Relaxed crystal structures

Al4GeS4 (F-43m), relaxed in r2SCAN:
{"group": "F-43m", "cell": {"a": 10.001}, "sites": [["Ge", "4a", 0, 0, 0], ["Al", "16e", 0.1421, 0.1421, 0.1421], ["S", "16e", 0.3732, 0.3732, 0.3732]]}

Al4GeS4 (Pa-3), relaxed in r2SCAN:
{"group": "Pa-3", "cell": {"a": 11.526}, "sites": [["Al", "8c", 0.2213, 0.2213, 0.2213], ["Al", "24d", 0.0384, 0.5691, 0.7227], ["Ge", "8c", 0.0982, 0.0982, 0.0982], ["S", "8c", 0.4158, 0.4158, 0.4158], ["S", "24d", 0.0883, 0.7492, 0.159]]}
